Relaxed structures: Fm-3m LiI(100) on I-4 ZnIn2Te4(001)

4 cells of LiI(100) on 2 of ZnIn2Te4(001), with [001] along [010]; the film is strained by +3.1% and +3.1% in the plane and −1.8% along its normal. The learned potential PET-MAD placed the film on the substrate, for up to three pairs of terminations. DFT then relaxed up to 6 Å on each side of the interface, with the rest of the substrate held and the rest of the film rigid, and the same atoms of each slab alone.

The interface (28 I, 16 In, 28 Li, 32 Te and 8 Zn atoms), relaxed in r2SCAN+rVV10:
112
Lattice="0 6.1529 0 -12.3058 0 0 0 0 56" pbc="T T F"
Te -7.556 1.841 6.86
Te -10.901 4.318 6.864
Te -1.192 1.985 7.013
Te -4.968 4.168 7.008
In -3.076 6.149 7.358
Zn -9.231 3.079 8.466
In -6.428 0.038 8.561
In -12.042 6.115 8.564
Zn -3.082 3.077 8.662
Te -4.408 1.337 10.191
Te -1.75 4.812 10.192
Te -10.449 1.47 10.266
Te -8.009 4.682 10.27
In -6.153 3.076 11.636
In 0 3.076 11.636
Te -7.782 1.31 13.095
Te -1.629 1.31 13.095
Te -10.677 4.843 13.095
Te -4.524 4.843 13.095
Zn -6.153 0 14.731
Zn 0 0 14.731
In -9.229 3.076 14.731
In -3.077 3.076 14.731
Te -10.996 1.629 16.368
Te -4.843 1.629 16.368
Te -7.463 4.524 16.368
Te -1.31 4.524 16.368
In -9.229 0 17.827
In -3.077 0 17.827
Te -7.6 1.766 19.286
Te -1.447 1.766 19.286
Te -10.859 4.387 19.286
Te -4.705 4.387 19.286
In -6.153 0 20.923
In 0 0 20.923
Zn -9.229 3.076 20.923
Zn -3.077 3.076 20.923
Te -10.54 1.447 22.56
Te -4.387 1.447 22.56
Te -7.919 4.705 22.56
Te -1.766 4.705 22.56
In -6.153 3.076 24.019
In 0 3.076 24.019
Te -7.795 1.246 25.435
Te -1.678 1.326 25.42
Te -4.472 4.823 25.42
Te -10.66 4.903 25.436
In -9.227 3.073 26.985
Zn -6.017 0.033 27.056
Zn -0.133 6.114 27.056
In -3.075 3.075 27.17
Te -4.876 1.652 28.703
Te -11.172 1.828 28.669
Te -7.285 4.319 28.669
Te -1.268 4.49 28.703
In -9.229 6.149 29.363
Li -4.399 1.372 31.471
Li -1.767 4.771 31.466
I -7.768 1.434 31.597
I -10.691 4.713 31.596
I -1.563 1.545 31.676
Li -11.107 1.857 31.724
Li -7.363 4.295 31.73
I -4.598 4.599 31.679
I -4.674 1.527 34.527
Li -1.594 1.542 34.505
I -10.748 1.577 34.541
I -7.721 4.57 34.544
Li -4.519 4.644 34.507
I -1.483 4.619 34.526
Li -7.69 1.421 34.588
Li -10.746 4.706 34.586
Li -10.772 1.536 37.461
I -7.696 1.536 37.461
Li -4.619 1.536 37.461
I -1.543 1.536 37.461
I -10.772 4.613 37.461
Li -7.696 4.613 37.461
I -4.619 4.613 37.461
Li -1.543 4.613 37.461
I -10.772 1.536 40.393
Li -7.696 1.536 40.393
I -4.619 1.536 40.393
Li -1.543 1.536 40.393
Li -10.772 4.613 40.393
I -7.696 4.613 40.393
Li -4.619 4.613 40.393
I -1.543 4.613 40.393
Li -10.772 1.536 43.325
I -7.696 1.536 43.325
Li -4.619 1.536 43.325
I -1.543 1.536 43.325
I -10.772 4.613 43.325
Li -7.696 4.613 43.325
I -4.619 4.613 43.325
Li -1.543 4.613 43.325
I -10.772 1.536 46.195
I -4.619 1.536 46.195
I -7.695 4.612 46.195
I -1.542 4.612 46.195
Li -7.678 1.551 46.308
Li -1.525 1.551 46.308
Li -10.754 4.628 46.308
Li -4.601 4.628 46.308
Li -10.769 1.546 48.964
Li -4.616 1.546 48.964
Li -7.692 4.622 48.964
Li -1.539 4.622 48.964
I -7.692 1.537 49.198
I -1.539 1.537 49.198
I -10.769 4.613 49.198
I -4.616 4.613 49.198

The strained slab of Fm-3m LiI(100) alone (28 I and 28 Li atoms), relaxed in r2SCAN+rVV10:
56
Lattice="0 6.1529 0 -12.3058 0 0 0 0 30.72" pbc="T T F"
I -7.686 1.548 6.546
I -10.784 4.595 6.547
I -1.539 1.524 6.554
I -4.63 4.618 6.556
Li -4.751 1.48 6.798
Li -10.918 1.686 6.8
Li -7.586 4.487 6.795
Li -1.442 4.705 6.8
Li -7.714 1.536 9.434
Li -1.561 1.549 9.445
Li -10.764 4.641 9.439
Li -4.623 4.62 9.444
I -10.765 1.525 9.559
I -4.618 1.538 9.562
I -7.707 4.615 9.559
I -1.548 4.602 9.562
Li -10.778 1.532 12.436
I -7.701 1.532 12.436
Li -4.625 1.532 12.436
I -1.548 1.532 12.436
I -10.778 4.609 12.436
Li -7.701 4.609 12.436
I -4.625 4.609 12.436
Li -1.548 4.609 12.436
I -10.778 1.532 15.368
Li -7.701 1.532 15.368
I -4.625 1.532 15.368
Li -1.548 1.532 15.368
Li -10.778 4.609 15.368
I -7.701 4.609 15.368
Li -4.625 4.609 15.368
I -1.548 4.609 15.368
Li -10.778 1.532 18.301
I -7.701 1.532 18.301
Li -4.625 1.532 18.301
I -1.548 1.532 18.301
I -10.778 4.609 18.301
Li -7.701 4.609 18.301
I -4.625 4.609 18.301
Li -1.548 4.609 18.301
I -10.777 1.532 21.17
I -4.625 1.532 21.17
I -7.701 4.608 21.17
I -1.548 4.608 21.17
Li -7.683 1.547 21.283
Li -1.53 1.547 21.283
Li -10.76 4.623 21.283
Li -4.607 4.623 21.283
Li -10.775 1.542 23.939
Li -4.622 1.542 23.939
Li -7.698 4.618 23.939
Li -1.545 4.618 23.939
I -7.698 1.533 24.174
I -1.545 1.533 24.174
I -10.774 4.609 24.174
I -4.622 4.609 24.174
